Relaxed point defects in Zr3O3N2 (Cmcm)

Each is one defect in a periodic cell, named by the atoms that it adds and removes. Nearby atoms may have rearranged, and its site needn't be the most stable one. Unless it was free, the lattice is the bulk crystal's, which may come from another functional.

One interstitial P atom (N20O30PZr30, charge -1), loosely relaxed in r2SCAN:
81
Lattice="0 -10.6429 0 0 0 10.6465 -10.1203 -5.3215 0" pbc="T T T"
Zr -8.094 -12.19 0.626
Zr -4.049 -12.176 0.615
Zr -10.097 -6.879 0.6
Zr -6.092 -6.878 0.603
Zr -2.017 -6.857 0.616
N -8.094 -7.544 0.664
N -10.118 -12.812 0.847
N -6.069 -12.812 0.848
N -4.048 -7.472 0.817
N -2.02 -2.152 0.816
O -8.092 -10.191 1.189
O -4.004 -10.189 1.212
O -0.027 -10.2 1.212
O -6.033 -4.877 1.214
O -2.057 -4.869 1.212
Zr -8.096 -8.594 2.596
Zr -4.031 -8.636 2.639
O -6.035 -8.1 2.617
O -2.012 -7.903 2.635
Zr -2.04 -3.315 2.638
O -0.032 -2.777 2.615
O -4.053 -2.577 2.637
O -8.093 -13.315 2.659
Zr -0.022 -8.665 2.682
Zr -6.047 -3.338 2.683
P -8.092 -6.045 3.352
O -8.093 -10.159 4.072
O -4.054 -10.174 4.085
O -2.005 -4.853 4.084
O -0.596 -10.078 4.163
O -5.472 -4.753 4.164
N -4.015 -7.465 4.447
N -2.051 -2.145 4.449
N -10.113 -12.771 4.469
N -6.074 -12.768 4.471
N -8.095 -7.395 4.524
Zr -8.094 -12.165 4.707
Zr -4.048 -12.149 4.691
Zr -5.979 -6.753 4.677
Zr -2.017 -6.829 4.691
Zr -0.087 -1.432 4.676
Zr -8.094 -9.09 5.865
Zr -4.048 -9.099 5.923
Zr -0.055 -9.085 5.935
Zr -6.015 -3.762 5.935
Zr -2.021 -3.778 5.921
N -8.095 -13.814 6.138
N -6.056 -8.482 6.135
N -0.015 -3.158 6.135
N -2.042 -8.446 6.181
N -4.027 -3.123 6.181
O -8.099 -11.079 6.549
O -4.036 -11.077 6.549
O -10.073 -5.762 6.529
O -6.12 -5.761 6.529
O -2.038 -5.757 6.548
O -6.066 -13.329 7.978
Zr -8.093 -12.688 7.965
Zr -4.039 -12.648 7.987
O -8.095 -8.018 7.955
O -4.045 -7.987 7.976
O -0.004 -8.008 7.978
Zr -10.112 -7.355 7.96
Zr -6.075 -7.355 7.959
Zr -2.025 -7.326 7.987
O -2.025 -2.664 7.977
O -8.098 -11.16 9.404
O -4.056 -11.099 9.411
O -6.073 -5.798 9.405
O -2.022 -5.778 9.411
O -0.005 -0.476 9.404
N -8.094 -13.847 9.796
N -6.056 -8.526 9.753
N -2.018 -8.497 9.79
N -4.051 -3.175 9.79
N -0.014 -3.206 9.752
Zr -8.095 -9.148 9.945
Zr -4.042 -9.111 10.011
Zr -0.001 -9.126 10.028
Zr -6.068 -3.804 10.028
Zr -2.027 -3.79 10.012

One interstitial P atom (N20O30PZr30, charge +1), loosely relaxed in r2SCAN:
81
Lattice="0 -10.6429 0 0 0 10.6465 -10.1203 -5.3215 0" pbc="T T T"
Zr -8.1 -12.247 0.592
Zr -4.047 -12.172 0.617
Zr -2.032 -6.851 0.616
Zr -6.007 -6.81 0.698
Zr -0.07 -1.487 0.691
N -6.071 -12.792 0.825
N -0.008 -7.469 0.826
N -4.05 -7.478 0.859
N -2.028 -2.157 0.858
O -8.097 -10.209 1.14
O -4.009 -10.196 1.207
O -0.298 -10.125 1.176
N -8.101 -7.212 1.206
O -2.065 -4.874 1.207
O -5.782 -4.805 1.178
O -8.099 -13.275 2.658
Zr -8.109 -8.885 2.657
Zr -4.027 -8.686 2.659
Zr -0.035 -8.631 2.658
O -6.051 -8.257 2.659
O -2.014 -7.905 2.657
P -8.094 -6.137 2.665
Zr -2.059 -3.365 2.658
Zr -6.047 -3.307 2.659
O -0.03 -2.942 2.659
O -4.065 -2.578 2.658
O -4.011 -10.197 4.109
O -0.305 -10.125 4.141
N -8.101 -7.225 4.125
O -2.06 -4.875 4.109
O -5.771 -4.803 4.14
O -8.096 -10.212 4.172
N -6.071 -12.793 4.493
N -4.049 -7.478 4.457
N -0.009 -7.47 4.491
N -2.028 -2.158 4.458
Zr -6.007 -6.809 4.617
Zr -0.07 -1.487 4.621
Zr -8.1 -12.248 4.724
Zr -4.047 -12.173 4.7
Zr -2.033 -6.851 4.7
Zr -4.086 -9.111 5.937
Zr -1.999 -3.792 5.937
Zr -8.1 -9.208 6.013
Zr -0.064 -9.114 5.955
Zr -6.017 -3.795 5.958
N -10.062 -8.459 6.101
N -6.141 -8.462 6.104
N -8.101 -13.855 6.157
N -2.073 -8.487 6.18
N -4.008 -3.165 6.18
O -10.09 -5.793 6.529
O -6.122 -5.794 6.526
O -8.104 -11.125 6.597
O -4.081 -11.093 6.556
O -2.009 -5.772 6.555
O -6.051 -13.339 7.982
Zr -8.099 -12.744 7.98
Zr -4.022 -12.652 7.982
O -8.102 -8.092 7.981
O -4.114 -8.008 7.982
O -0.031 -8.015 7.982
Zr -10.096 -7.322 7.979
Zr -6.104 -7.322 7.98
Zr -2.059 -7.33 7.981
O -1.968 -2.688 7.982
O -8.101 -11.126 9.363
O -4.082 -11.093 9.407
O -10.088 -5.792 9.433
O -6.119 -5.794 9.435
O -2.006 -5.772 9.408
N -8.101 -13.853 9.806
N -2.074 -8.487 9.785
N -4.009 -3.165 9.785
Zr -8.099 -9.21 9.944
N -10.06 -8.457 9.863
N -6.142 -8.459 9.861
Zr -4.085 -9.112 10.026
Zr -0.063 -9.112 10.007
Zr -6.018 -3.795 10.007
Zr -1.999 -3.792 10.025

One interstitial P atom (N20O30PZr30, charge +3), loosely relaxed in r2SCAN:
81
Lattice="0 -10.6429 0 0 0 10.6465 -10.1203 -5.3215 0" pbc="T T T"
Zr -4.188 -12.259 0.525
Zr -9.95 -6.939 0.527
Zr -8.124 -12.207 0.618
Zr -6.016 -6.884 0.618
Zr -2.011 -6.863 0.621
N -6.11 -12.824 0.833
N -4.014 -7.563 0.825
N -0.005 -7.566 0.824
N -8.029 -7.502 0.836
N -2.01 -1.77 1.033
O -8.043 -10.217 1.221
O -3.382 -10.24 1.22
O -0.64 -10.24 1.219
O -6.091 -4.894 1.219
O -2.01 -4.785 1.166
P -2.01 -10.948 1.877
O -10.096 -7.993 2.637
O -4.043 -2.67 2.634
Zr -10.108 -13.892 2.746
O -8.094 -13.293 2.667
Zr -8.073 -8.665 2.681
Zr -4.031 -8.567 2.746
O -6.044 -7.968 2.667
O -2.008 -7.844 2.672
Zr -6.068 -3.343 2.679
Zr -2.009 -3.339 2.735
O -9.976 -15.501 4.07
O -8.078 -10.202 4.099
O -4.156 -10.179 4.068
O -6.049 -4.879 4.099
O -1.998 -4.862 4.097
N -10.104 -12.782 4.485
N -6.049 -12.814 4.478
N -8.089 -7.492 4.478
N -4.037 -7.458 4.484
N -2.008 -2.186 4.499
Zr -8.05 -12.181 4.713
Zr -4.044 -12.185 4.691
Zr -10.093 -6.863 4.696
Zr -6.089 -6.857 4.712
Zr -2.012 -6.843 4.712
Zr -10.084 -14.457 5.939
Zr -8.082 -9.144 5.947
Zr -4.056 -9.133 5.937
Zr -6.059 -3.822 5.947
Zr -2.009 -3.791 5.969
N -2.01 -8.511 6.144
N -8.077 -13.834 6.166
N -10.103 -8.498 6.177
N -6.065 -8.513 6.164
N -4.039 -3.175 6.174
O -4.005 -11.116 6.549
O -2.021 -5.783 6.548
O -8.053 -11.126 6.559
O -6.1 -5.804 6.559
O -0.025 -0.473 6.552
Zr -4.046 -12.662 7.949
Zr -2.011 -7.35 7.922
O -10.104 -13.366 7.98
O -6.044 -13.372 8.005
Zr -8.054 -12.686 7.974
O -8.095 -8.052 8.005
O -4.04 -8.046 7.978
Zr -6.084 -7.365 7.972
Zr -10.091 -7.343 7.951
O -2.011 -2.687 7.998
O -8.146 -11.144 9.416
O -4.217 -11.097 9.449
O -6 -5.825 9.415
O -2.009 -5.77 9.375
O -9.924 -5.777 9.453
N -8.093 -13.862 9.797
N -6.049 -8.541 9.799
N -2.01 -8.45 9.754
Zr -4.001 -9.086 9.91
Zr -0.019 -9.087 9.911
Zr -2.011 -3.879 9.943
N -4.011 -3.172 9.853
N -0.013 -3.172 9.853
Zr -8.033 -9.18 10.014
Zr -6.112 -3.863 10.009

One interstitial P atom (N20O30PZr30, charge +5), loosely relaxed in r2SCAN:
81
Lattice="0 -10.6429 0 0 0 10.6465 -10.1203 -5.3215 0" pbc="T T T"
Zr -9.942 -6.768 0.526
Zr -8.095 -12.129 0.59
Zr -4.105 -12.143 0.635
Zr -6.034 -6.851 0.586
Zr -1.941 -6.9 0.565
N -10.074 -12.785 0.805
N -6.054 -12.762 0.872
N -8.052 -7.425 0.867
N -4.002 -7.377 0.915
O -10.057 -15.473 1.212
O -4.007 -10.162 1.216
O -8.051 -10.148 1.21
O -2.363 -4.907 1.235
N -1.971 -2.027 1.194
O -5.652 -4.858 1.323
Zr -10.116 -13.928 2.66
Zr -6.232 -13.865 2.66
O -8.148 -13.183 2.661
Zr -7.964 -8.651 2.661
Zr -3.996 -8.637 2.66
O -6.027 -7.991 2.661
O -1.972 -7.896 2.661
Zr -3.784 -4.983 2.663
O -4.095 -2.953 2.661
O -0.007 -2.609 2.662
P -1.557 -2.355 2.661
O -5.652 -4.857 4.001
O -10.055 -15.472 4.107
O -4.014 -10.16 4.108
O -8.051 -10.147 4.111
O -2.358 -4.906 4.085
N -1.972 -2.023 4.126
N -4.002 -7.375 4.406
N -10.074 -12.786 4.516
N -6.055 -12.764 4.451
N -8.052 -7.426 4.456
Zr -8.094 -12.127 4.731
Zr -4.105 -12.142 4.686
Zr -6.033 -6.852 4.737
Zr -1.941 -6.9 4.755
Zr -9.943 -6.766 4.794
Zr -1.992 -3.855 5.933
Zr -10.045 -14.411 5.973
Zr -8.065 -9.122 5.964
Zr -4.022 -9.106 5.951
Zr -5.988 -3.771 5.978
N -3.946 -3.096 6.102
N -0.014 -3.14 6.103
N -8.009 -13.811 6.157
N -6.042 -8.462 6.152
N -1.997 -8.486 6.173
O -4.026 -11.088 6.535
O -6.075 -5.746 6.525
O -8.07 -11.087 6.57
O -10.036 -5.771 6.59
O -1.906 -5.75 6.559
O -5.96 -13.386 7.986
O -10.059 -13.334 7.983
Zr -8.033 -12.663 7.985
Zr -3.954 -12.631 7.985
O -8.089 -8.048 7.984
O -4.028 -7.976 7.984
Zr -10.104 -7.365 7.985
Zr -6.048 -7.318 7.985
Zr -1.98 -7.346 7.984
O -1.986 -2.779 7.984
O -8.07 -11.086 9.399
O -4.03 -11.089 9.434
O -10.035 -5.769 9.378
O -1.904 -5.75 9.408
O -6.074 -5.746 9.443
N -8.007 -13.811 9.811
N -6.041 -8.462 9.818
N -1.997 -8.486 9.794
N -3.946 -3.096 9.866
N -0.014 -3.142 9.865
Zr -10.044 -14.408 9.995
Zr -8.066 -9.121 10.005
Zr -4.021 -9.106 10.019
Zr -1.992 -3.855 10.036
Zr -5.988 -3.772 9.992

One interstitial P atom (N20O30PZr30, charge -2, atomic moments summing to 0.6 μB), relaxed in r2SCAN:
81
Lattice="0 -10.6429 0 0 0 10.6465 -10.1203 -5.3215 0" pbc="T T T"
Zr -8.101 -12.206 0.632
Zr -4.074 -12.221 0.629
Zr -6.069 -6.895 0.585
Zr -2.005 -6.899 0.625
Zr -0.01 -1.574 0.586
N -6.077 -12.865 0.84
N -8.099 -7.493 0.803
N -4.047 -7.506 0.812
N -0.005 -7.543 0.837
N -2.031 -2.183 0.81
O -8.098 -10.198 1.203
O -4.049 -10.218 1.216
O -0.025 -10.243 1.193
O -6.045 -4.922 1.194
O -2.026 -4.898 1.214
O -8.101 -13.068 2.604
Zr -8.104 -8.63 2.637
O -6.071 -7.953 2.628
O -2.032 -7.943 2.634
O -4.046 -2.625 2.625
O -0.01 -2.638 2.623
Zr -10.079 -14.083 2.705
Zr -4.035 -8.639 2.654
Zr -6.131 -3.434 2.704
Zr -2.05 -3.319 2.652
P -8.105 -4.939 4.019
O -8.097 -10.2 4.061
O -4.142 -10.205 4.069
O -0.828 -10.164 4.116
O -1.932 -4.886 4.068
O -5.256 -4.836 4.124
N -8.104 -7.522 4.445
N -10.115 -12.826 4.462
N -6.082 -12.827 4.457
N -4.036 -7.5 4.454
N -2.048 -2.185 4.451
Zr -6.064 -6.751 4.646
Zr -8.1 -12.191 4.688
Zr -4.054 -12.196 4.68
Zr -2.022 -6.878 4.675
Zr -0.024 -1.429 4.654
Zr -0.022 -9.151 5.878
Zr -8.101 -9.116 5.892
Zr -4.062 -9.121 5.899
Zr -6.047 -3.832 5.879
Zr -2.017 -3.804 5.898
N -6.075 -8.483 6.114
N -0.008 -3.163 6.116
N -8.097 -13.779 6.197
N -2.042 -8.49 6.168
N -4.036 -3.163 6.17
O -8.103 -11.097 6.54
O -4.043 -11.113 6.537
O -6.069 -5.8 6.549
O -2.047 -5.794 6.535
O -0.025 -0.479 6.55
Zr -6.072 -7.379 7.945
Zr -0.006 -2.059 7.948
O -6.067 -13.349 7.981
Zr -8.097 -12.688 7.973
Zr -4.052 -12.691 7.968
O -8.101 -8.042 7.959
O -4.058 -8.036 7.972
O -0.01 -8.03 7.977
Zr -2.023 -7.372 7.964
O -2.023 -2.715 7.975
O -8.102 -11.122 9.4
O -4.075 -11.137 9.411
O -6.082 -5.821 9.385
O -2.014 -5.817 9.409
O -0.006 -0.5 9.386
N -8.1 -13.856 9.789
N -6.075 -8.542 9.771
N -2.03 -8.539 9.783
N -4.051 -3.217 9.786
N -0.005 -3.222 9.772
Zr -4.047 -9.151 10.014
Zr -8.1 -9.149 10
Zr -0.004 -9.144 10.013
Zr -6.077 -3.823 10.016
Zr -2.034 -3.829 10.014

One interstitial P atom (N20O30PZr30, atomic moments summing to 0.6 μB), loosely relaxed in r2SCAN:
81
Lattice="0 -10.6429 0 0 0 10.6465 -10.1203 -5.3215 0" pbc="T T T"
Zr -8.075 -12.177 0.623
Zr -4.135 -12.12 0.649
Zr -6.041 -6.856 0.623
Zr -1.999 -6.887 0.611
Zr -9.981 -6.8 0.652
N -10.096 -12.794 0.844
N -4.021 -7.472 0.846
N -6.074 -12.82 0.867
N -8.041 -7.498 0.867
N -2.002 -2.057 0.863
O -9.574 -15.429 1.155
O -8.072 -10.203 1.227
O -4.547 -10.109 1.156
O -6.039 -4.881 1.228
O -1.997 -4.861 1.225
P -1.997 -11.366 1.987
Zr -10.062 -13.989 2.643
Zr -4.057 -8.67 2.644
O -8.072 -13.251 2.678
Zr -8.06 -8.673 2.677
O -10.083 -8.133 2.679
O -1.998 -8.026 2.655
O -6.045 -7.933 2.68
Zr -6.061 -3.351 2.678
O -4.034 -2.814 2.688
Zr -2.002 -3.417 2.754
O -10.056 -15.541 4.101
O -8.038 -10.217 4.105
O -4.057 -10.221 4.102
O -6.073 -4.896 4.104
O -1.995 -4.928 4.127
N -10.09 -12.836 4.477
N -6.04 -12.822 4.492
N -8.078 -7.501 4.492
N -4.027 -7.516 4.477
N -1.998 -2.234 4.554
Zr -8.069 -12.203 4.704
Zr -4.024 -12.219 4.708
Zr -10.095 -6.897 4.709
Zr -6.047 -6.883 4.702
Zr -1.998 -6.931 4.71
Zr -10.083 -14.476 5.941
Zr -4.036 -9.154 5.941
Zr -8.073 -9.143 5.953
Zr -1.997 -3.854 6.008
Zr -6.047 -3.82 5.953
N -8.068 -13.848 6.171
N -2 -8.552 6.176
N -10.096 -8.541 6.192
N -6.052 -8.525 6.172
N -4.021 -3.22 6.191
O -8.082 -11.127 6.552
O -4.032 -11.147 6.555
O -10.096 -5.824 6.554
O -6.047 -5.806 6.552
O -2.003 -5.849 6.561
O -10.088 -13.355 7.983
O -6.038 -13.346 7.985
Zr -8.059 -12.677 7.976
Zr -4.017 -12.696 8
O -8.08 -8.023 7.986
O -4.031 -8.031 7.986
Zr -10.099 -7.374 8.002
Zr -6.055 -7.354 7.976
Zr -1.997 -7.392 7.997
O -1.999 -2.741 8.003
O -8.066 -11.109 9.412
O -3.978 -11.118 9.437
O -6.055 -5.787 9.413
O -2.002 -5.776 9.413
O -0.025 -0.474 9.438
N -8.048 -13.802 9.783
N -10.095 -8.5 9.835
N -6.07 -8.481 9.784
N -2 -8.521 9.828
N -4.024 -3.175 9.835
Zr -10.038 -14.435 10.018
Zr -8.074 -9.133 10.031
Zr -4.081 -9.115 10.021
Zr -6.044 -3.81 10.033
Zr -1.997 -3.812 10.061

One interstitial P atom (N20O30PZr30, charge +2, atomic moments summing to 0.6 μB), loosely relaxed in r2SCAN:
81
Lattice="0 -10.6429 0 0 0 10.6465 -10.1203 -5.3215 0" pbc="T T T"
Zr -8.1 -12.23 0.605
Zr -4.058 -12.18 0.618
Zr -2.022 -6.858 0.619
Zr -5.975 -6.826 0.637
Zr -0.106 -1.504 0.635
N -6.078 -12.8 0.826
N -4.039 -7.486 0.849
N -0.002 -7.477 0.827
N -2.042 -2.163 0.848
O -8.097 -10.15 1.139
O -4.019 -10.199 1.211
O -0.233 -10.155 1.193
O -2.054 -4.877 1.211
O -5.844 -4.834 1.192
N -8.101 -7.039 1.275
O -8.1 -13.215 2.658
Zr -8.107 -8.814 2.657
Zr -4.028 -8.682 2.658
Zr -0.021 -8.627 2.658
O -6.056 -8.166 2.657
O -2.013 -7.922 2.658
P -8.094 -6.011 2.662
Zr -2.057 -3.36 2.658
Zr -6.063 -3.307 2.659
O -0.025 -2.846 2.658
O -4.068 -2.603 2.658
N -8.101 -7.044 4.049
O -4.019 -10.199 4.106
O -0.236 -10.155 4.124
O -2.052 -4.877 4.106
O -5.839 -4.834 4.125
O -8.095 -10.151 4.175
N -6.078 -12.8 4.491
N -4.039 -7.486 4.467
N -0.002 -7.477 4.49
N -2.042 -2.163 4.468
Zr -8.1 -12.23 4.711
Zr -4.058 -12.179 4.698
Zr -2.022 -6.858 4.698
Zr -5.975 -6.826 4.68
Zr -0.106 -1.503 4.681
Zr -4.066 -9.136 5.94
Zr -0.052 -9.12 5.949
Zr -2.014 -3.813 5.941
Zr -6.03 -3.799 5.951
N -8.102 -13.853 6.144
Zr -8.099 -9.243 6.062
N -10.051 -8.47 6.095
N -6.147 -8.471 6.098
N -2.066 -8.503 6.173
N -4.015 -3.184 6.172
O -6.078 -5.799 6.547
O -0.013 -0.477 6.548
O -8.102 -11.146 6.606
O -4.088 -11.113 6.555
O -2.003 -5.789 6.555
O -6.056 -13.366 7.981
Zr -8.1 -12.774 7.981
Zr -4.029 -12.675 7.982
O -8.101 -8.093 7.981
O -4.109 -8.037 7.982
O -0.027 -8.042 7.982
Zr -2.051 -7.352 7.982
Zr -10.11 -7.333 7.981
Zr -6.087 -7.334 7.981
O -1.971 -2.717 7.982
O -8.101 -11.147 9.356
O -4.087 -11.112 9.408
O -6.078 -5.799 9.416
O -2.001 -5.789 9.408
O -0.01 -0.476 9.414
N -8.102 -13.853 9.819
N -2.066 -8.504 9.792
N -4.016 -3.184 9.791
Zr -8.099 -9.245 9.897
N -10.051 -8.469 9.868
N -6.149 -8.471 9.866
Zr -4.066 -9.136 10.022
Zr -0.052 -9.12 10.014
Zr -6.03 -3.799 10.013
Zr -2.014 -3.813 10.021

One interstitial P atom (N20O30PZr30, charge +4, atomic moments summing to 0.6 μB), loosely relaxed in r2SCAN:
81
Lattice="0 -10.6429 0 0 0 10.6465 -10.1203 -5.3215 0" pbc="T T T"
Zr -4.244 -12.295 0.527
Zr -9.894 -6.977 0.526
Zr -8.137 -12.211 0.617
Zr -6.002 -6.89 0.617
Zr -2.01 -6.879 0.62
N -6.137 -12.841 0.831
N -4.009 -7.591 0.82
N -0.009 -7.593 0.82
N -8.001 -7.52 0.83
N -2.01 -1.796 0.991
O -8.038 -10.224 1.217
O -6.097 -4.903 1.217
O -2.008 -4.793 1.162
O -3.344 -10.253 1.314
O -0.677 -10.254 1.309
P -2.009 -11.005 1.717
O -10.098 -7.99 2.609
O -4.04 -2.672 2.609
O -8.091 -13.286 2.676
Zr -8.066 -8.675 2.684
O -6.047 -7.962 2.677
O -2.009 -7.845 2.688
Zr -6.074 -3.355 2.684
Zr -2.012 -3.365 2.743
Zr -10.101 -13.858 2.77
Zr -4.039 -8.538 2.768
O -10.064 -15.492 4.059
O -8.072 -10.196 4.102
O -4.065 -10.17 4.061
O -6.056 -4.876 4.103
O -2.005 -4.852 4.103
N -10.099 -12.761 4.499
N -6.042 -12.811 4.473
N -8.098 -7.49 4.474
N -4.04 -7.44 4.499
N -2.01 -2.148 4.464
Zr -8.041 -12.172 4.715
Zr -4.053 -12.177 4.701
Zr -10.087 -6.856 4.7
Zr -6.099 -6.851 4.714
Zr -2.01 -6.835 4.723
Zr -10.089 -14.445 5.945
Zr -4.051 -9.123 5.945
Zr -8.083 -9.14 5.95
Zr -6.057 -3.819 5.951
Zr -2.009 -3.78 5.97
N -2.01 -8.498 6.147
N -8.075 -13.832 6.159
N -10.111 -8.482 6.178
N -6.066 -8.511 6.16
N -4.03 -3.161 6.177
O -8.046 -11.12 6.56
O -4.028 -11.105 6.559
O -6.108 -5.798 6.561
O -2.014 -5.761 6.554
O -0.003 -0.462 6.558
Zr -2.009 -7.34 7.921
O -10.101 -13.36 7.975
O -6.038 -13.372 8.004
Zr -8.043 -12.681 7.965
Zr -4.046 -12.655 7.951
O -8.104 -8.05 8.003
O -4.041 -8.036 7.976
Zr -6.097 -7.359 7.964
Zr -10.092 -7.333 7.951
O -2.011 -2.684 8.007
O -8.151 -11.153 9.415
O -5.994 -5.832 9.415
O -2.012 -5.779 9.378
O -4.193 -11.092 9.493
O -9.949 -5.771 9.494
N -2.011 -8.456 9.744
N -8.094 -13.865 9.783
N -6.048 -8.543 9.784
Zr -4.011 -9.072 9.877
Zr -0.012 -9.072 9.877
Zr -2.011 -3.896 9.937
N -4.016 -3.179 9.862
N -0.006 -3.181 9.859
Zr -8.017 -9.198 10.001
Zr -6.126 -3.878 10

One interstitial F atom (FN20O30Zr30, charge +1), loosely relaxed in r2SCAN:
81
Lattice="0 -10.6429 0 0 0 10.6465 -10.1203 -5.3215 0" pbc="T T T"
N -2.885 -2.768 0.28
Zr -8.113 -12.146 0.633
Zr -1.981 -6.89 0.648
Zr -6.037 -6.813 0.641
Zr -10.018 -6.806 0.669
Zr -4.21 -12 0.767
N -10.09 -12.822 0.851
N -6.109 -12.765 0.886
N -8.082 -7.41 0.864
N -4.022 -7.418 0.86
O -9.873 -15.485 1.225
O -8.015 -10.155 1.23
O -1.682 -4.91 1.157
O -4.132 -10.061 1.278
O -6.036 -4.831 1.271
F -1.852 -1.216 1.745
Zr -2.099 -3.35 2.547
O -0.023 -2.732 2.567
Zr -10.084 -13.95 2.681
O -8.083 -13.245 2.703
Zr -8.092 -8.623 2.681
Zr -4.046 -8.553 2.702
O -1.997 -7.954 2.675
O -6.067 -7.905 2.68
Zr -6.088 -3.282 2.726
O -4.085 -2.555 2.726
O -2.118 -4.859 4.002
O -10.091 -15.516 4.093
O -8.075 -10.18 4.106
O -4.053 -10.17 4.112
O -6.056 -4.843 4.133
N -2.015 -2.208 4.448
N -10.091 -12.795 4.503
N -6.051 -12.776 4.539
N -8.113 -7.466 4.475
N -4.041 -7.438 4.521
Zr -8.072 -12.161 4.742
Zr -4.012 -12.166 4.726
Zr -1.998 -6.853 4.711
Zr -6.079 -6.841 4.723
Zr -0.026 -1.549 4.682
Zr -10.083 -14.446 5.935
Zr -8.091 -9.116 5.947
Zr -4.05 -9.119 5.944
Zr -2.012 -3.809 5.888
Zr -6.03 -3.788 5.982
N -2.005 -8.541 6.139
N -8.054 -13.824 6.204
N -10.114 -8.505 6.166
N -6.073 -8.487 6.176
N -4.009 -3.162 6.21
O -1.964 -5.81 6.536
O -0.008 -0.478 6.54
O -8.075 -11.101 6.583
O -3.978 -11.103 6.608
O -6.065 -5.779 6.578
O -10.081 -13.371 7.989
Zr -8.057 -12.678 8.003
Zr -3.981 -12.647 8.016
O -8.087 -8.001 7.999
O -4.041 -8.044 7.992
Zr -1.995 -7.452 7.961
Zr -10.083 -7.317 7.968
Zr -6.056 -7.332 7.992
O -1.97 -2.744 7.99
O -5.978 -13.348 8.068
O -8.136 -11.089 9.428
O -2.056 -5.941 9.371
O -6.06 -5.755 9.44
O -0.012 -0.471 9.439
O -4.109 -11.095 9.489
N -8.053 -13.808 9.817
N -1.996 -8.559 9.821
N -6.062 -8.458 9.829
Zr -1.796 -4.017 9.796
N -10.075 -8.458 9.861
N -3.923 -3.234 9.945
Zr -10.069 -14.446 10.033
Zr -8.046 -9.109 10.041
Zr -4.039 -9.085 10.032
Zr -6.052 -3.785 10.089

One interstitial F atom (FN20O30Zr30, charge +3, atomic moments summing to 1.4 μB), loosely relaxed in r2SCAN:
81
Lattice="0 -10.6429 0 0 0 10.6465 -10.1203 -5.3215 0" pbc="T T T"
Zr -8.119 -12.114 0.677
Zr -4.198 -12.049 0.728
Zr -9.9 -6.782 0.679
Zr -6.012 -6.818 0.673
Zr -1.965 -6.839 0.69
N -6.07 -12.733 0.85
N -10.092 -12.774 0.909
N -8.025 -7.418 0.899
N -3.997 -7.436 0.881
F -1.992 -1.973 0.868
O -1.992 -4.738 1.169
O -10.119 -15.483 1.288
O -8.035 -10.141 1.27
O -4.074 -10.148 1.312
O -6.045 -4.818 1.254
O -3.957 -2.576 2.606
O -0.018 -2.606 2.602
Zr -10.082 -13.919 2.733
O -8.05 -13.256 2.698
Zr -8.05 -8.604 2.73
Zr -4.016 -8.556 2.734
O -6.04 -7.911 2.714
O -1.984 -7.893 2.716
Zr -6.051 -3.283 2.715
Zr -1.981 -3.357 2.808
O -10.074 -15.481 4.143
O -8.065 -10.153 4.136
O -3.994 -10.136 4.142
O -6.022 -4.822 4.133
O -1.975 -4.837 4.13
N -10.066 -12.764 4.538
N -6.006 -12.758 4.492
N -8.09 -7.444 4.516
N -4.018 -7.426 4.543
N -1.987 -2.146 4.51
Zr -8.045 -12.142 4.744
Zr -4.008 -12.123 4.719
Zr -1.977 -6.851 4.772
Zr -10.088 -6.811 4.757
Zr -6.052 -6.819 4.754
Zr -10.056 -14.412 5.99
Zr -8.073 -9.098 5.992
Zr -4.03 -9.069 5.982
Zr -6.018 -3.775 5.979
Zr -1.987 -3.771 6.025
N -8.024 -13.786 6.212
N -10.103 -8.466 6.231
N -6.055 -8.466 6.203
N -1.981 -8.486 6.195
N -4.003 -3.111 6.192
O -8.066 -11.082 6.596
O -4.018 -11.08 6.6
O -10.081 -5.761 6.598
O -6.032 -5.752 6.6
O -2.008 -5.763 6.604
O -10.08 -13.361 8.016
Zr -8.072 -12.624 8.011
Zr -4.014 -12.588 7.953
O -8.065 -8.017 8.041
O -4.014 -7.996 8.031
Zr -1.973 -7.362 7.996
Zr -10.049 -7.284 8.019
Zr -6.045 -7.318 8.02
O -6.019 -13.26 8.113
O -1.981 -2.649 8.088
N -4.008 -4.136 9.131
O -1.63 -5.827 9.429
O -8.107 -11.079 9.466
O -4.01 -11.121 9.515
O -10.024 -5.755 9.478
O -6.269 -5.793 9.475
N -8.111 -13.792 9.858
N -6.021 -8.473 9.857
N -2 -8.454 9.865
N -10.052 -8.44 9.91
Zr -1.765 -3.95 9.925
Zr -6.226 -3.829 10.048
N -3.944 -3.217 10.029
Zr -8.004 -9.115 10.057
Zr -4.011 -9.076 10.065
Zr -0.001 -9.093 10.075
